Relaxed structures from a DFT study of TiCpCl3 adsorbed on N/Ti-terminated TiN(100)

They can include metastable forms and reference structures, such as a clean host or a free molecule. Learned potentials proposed many of the starting structures, and made any amorphous part.

A slab (C5Cl3H5N48Ti49, net moment 1.1 μB), relaxed in rev-vdW-DF2 with the first 48 atoms held:
110
Lattice="10.7848 0 0 -4.148 9.9552 0 0 0 25" pbc="T T F"
N 0.01 0 6
Ti 2.084 0.415 6
N 4.158 0.83 6
Ti 6.232 1.244 6
N 8.306 1.659 6
Ti -0.405 2.074 6
N 1.669 2.489 6
Ti 3.743 2.904 6
N 5.817 3.318 6
Ti 7.891 3.733 6
N -0.82 4.148 6
Ti 1.254 4.563 6
N 3.328 4.978 6
Ti 5.402 5.392 6
N 7.476 5.807 6
Ti -1.234 6.222 6
N 0.84 6.637 6
Ti 2.914 7.052 6
N 4.988 7.466 6
Ti 7.062 7.881 6
N -1.649 8.296 6
Ti 0.425 8.711 6
N 2.499 9.126 6
Ti 4.573 9.54 6
Ti 0.01 0 8.115
N 2.084 0.415 8.115
Ti 4.158 0.83 8.115
N 6.232 1.244 8.115
Ti 8.306 1.659 8.115
N -0.405 2.074 8.115
Ti 1.669 2.489 8.115
N 3.743 2.904 8.115
Ti 5.817 3.318 8.115
N 7.891 3.733 8.115
Ti -0.82 4.148 8.115
N 1.254 4.563 8.115
Ti 3.328 4.978 8.115
N 5.402 5.392 8.115
Ti 7.476 5.807 8.115
N -1.234 6.222 8.115
Ti 0.84 6.637 8.115
N 2.914 7.052 8.115
Ti 4.988 7.466 8.115
N 7.062 7.881 8.115
Ti -1.649 8.296 8.115
N 0.425 8.711 8.115
Ti 2.499 9.126 8.115
N 4.573 9.54 8.115
N 0.013 0 10.244
Ti 2.102 0.435 10.233
Ti 6.208 1.239 10.22
N 8.305 1.659 10.239
Ti -0.386 2.083 10.217
Ti 3.722 2.896 10.245
N 5.812 3.318 10.243
Ti 7.894 3.738 10.219
N -0.815 4.149 10.242
Ti 1.271 4.547 10.233
Ti 5.389 5.392 10.224
N 7.476 5.807 10.241
Ti -1.23 6.218 10.22
N 0.842 6.636 10.247
Ti 2.916 7.042 10.228
N 4.987 7.466 10.243
Ti 7.062 7.877 10.222
N -1.648 8.3 10.246
Ti 0.425 8.73 10.229
N 2.497 9.124 10.243
Ti 4.566 9.536 10.22
N 4.156 0.834 10.257
N 1.67 2.488 10.256
N 3.329 4.974 10.257
Ti 8.305 1.66 12.225
Ti 5.821 3.319 12.235
Ti -0.819 4.149 12.237
Ti 7.479 5.808 12.233
Ti 0.843 6.636 12.238
Ti 4.987 7.466 12.238
Ti -1.646 8.297 12.239
Ti 2.498 9.128 12.237
Ti -4.139 9.953 12.235
Ti 4.157 0.838 12.333
N 6.249 1.248 12.344
N -0.43 2.068 12.327
Ti 1.651 2.484 12.332
Ti 3.332 4.971 12.324
N 5.42 5.397 12.349
N 2.076 0.4 12.358
N 3.749 2.907 12.351
N 7.891 3.733 12.382
N 1.244 4.573 12.36
N -1.233 6.224 12.383
N 2.914 7.06 12.373
N 7.063 7.881 12.384
N 0.428 8.703 12.372
N 4.573 9.542 12.382
Cl 4.407 1.022 14.944
Cl 1.167 2.374 14.888
Cl 3.631 4.915 14.959
Ti 3.222 2.822 15.985
H 3.524 0.449 17.912
H 1.111 1.628 17.862
C 2.067 2.137 17.947
H 1.476 4.299 17.92
C 3.335 1.517 17.976
H 5.403 2.376 18.012
C 4.327 2.535 18.011
C 2.259 3.546 17.965
C 3.662 3.794 18.016
H 4.137 4.771 18.029

A slab (C5Cl3H5N48Ti49, net moment 1.1 μB), relaxed in rev-vdW-DF2 with the first 48 atoms held:
110
Lattice="10.7848 0 0 -4.148 9.9552 0 0 0 25" pbc="T T F"
N 0.01 0 6
Ti 2.084 0.415 6
N 4.158 0.83 6
Ti 6.232 1.244 6
N 8.306 1.659 6
Ti -0.405 2.074 6
N 1.669 2.489 6
Ti 3.743 2.904 6
N 5.817 3.318 6
Ti 7.891 3.733 6
N -0.82 4.148 6
Ti 1.254 4.563 6
N 3.328 4.978 6
Ti 5.402 5.392 6
N 7.476 5.807 6
Ti -1.234 6.222 6
N 0.84 6.637 6
Ti 2.914 7.052 6
N 4.988 7.466 6
Ti 7.062 7.881 6
N -1.649 8.296 6
Ti 0.425 8.711 6
N 2.499 9.126 6
Ti 4.573 9.54 6
Ti 0.01 0 8.115
N 2.084 0.415 8.115
Ti 4.158 0.83 8.115
N 6.232 1.244 8.115
Ti 8.306 1.659 8.115
N -0.405 2.074 8.115
Ti 1.669 2.489 8.115
N 3.743 2.904 8.115
Ti 5.817 3.318 8.115
N 7.891 3.733 8.115
Ti -0.82 4.148 8.115
N 1.254 4.563 8.115
Ti 3.328 4.978 8.115
N 5.402 5.392 8.115
Ti 7.476 5.807 8.115
N -1.234 6.222 8.115
Ti 0.84 6.637 8.115
N 2.914 7.052 8.115
Ti 4.988 7.466 8.115
N 7.062 7.881 8.115
Ti -1.649 8.296 8.115
N 0.425 8.711 8.115
Ti 2.499 9.126 8.115
N 4.573 9.54 8.115
Ti 2.065 0.406 10.217
N 4.16 0.83 10.239
Ti 6.255 1.25 10.22
Ti -0.423 2.054 10.233
N 1.666 2.489 10.244
Ti 3.75 2.908 10.22
N 5.819 3.32 10.243
Ti 7.891 3.714 10.229
N -0.821 4.144 10.246
Ti 1.254 4.567 10.222
N 3.329 4.978 10.243
Ti 5.4 5.402 10.228
N 7.474 5.808 10.247
Ti -1.239 6.226 10.22
N 0.841 6.637 10.241
Ti 2.927 7.052 10.224
Ti 7.045 7.897 10.234
N -1.654 8.295 10.242
Ti 0.422 8.707 10.219
N 2.504 9.126 10.243
Ti 4.594 9.548 10.245
N 0.009 0.001 10.256
N 8.308 1.655 10.257
N 4.987 7.47 10.257
Ti 4.159 0.829 12.225
Ti 1.67 2.491 12.235
Ti 5.818 3.316 12.237
Ti -0.823 4.146 12.239
Ti 3.329 4.978 12.238
Ti 7.473 5.808 12.238
Ti 0.837 6.636 12.233
Ti -1.65 8.295 12.237
Ti 2.494 9.125 12.235
Ti 0.028 0.005 12.332
N 2.109 0.421 12.327
N 6.215 1.24 12.343
Ti 8.306 1.651 12.333
N 2.896 7.047 12.349
Ti 4.984 7.473 12.324
N -0.397 2.089 12.358
N 3.743 2.902 12.382
N 7.888 3.741 12.372
N 1.253 4.564 12.385
N 5.402 5.384 12.373
N -1.236 6.22 12.383
N 7.071 7.872 12.361
N 0.425 8.711 12.382
N 4.567 9.537 12.351
Cl 0.509 0.122 14.888
Cl 8.053 1.466 14.942
Cl 4.689 7.527 14.96
Ti 5.093 9.621 15.985
C 10.35 0.421 17.941
H 0.491 0.983 17.854
H 8.799 2.023 17.911
H 6.915 8.25 17.918
C 9.049 0.968 17.976
H 4.283 7.63 18.034
C 4.704 8.632 18.019
C 6.09 8.957 17.962
H 2.886 9.949 18.017
C 3.969 9.851 18.015
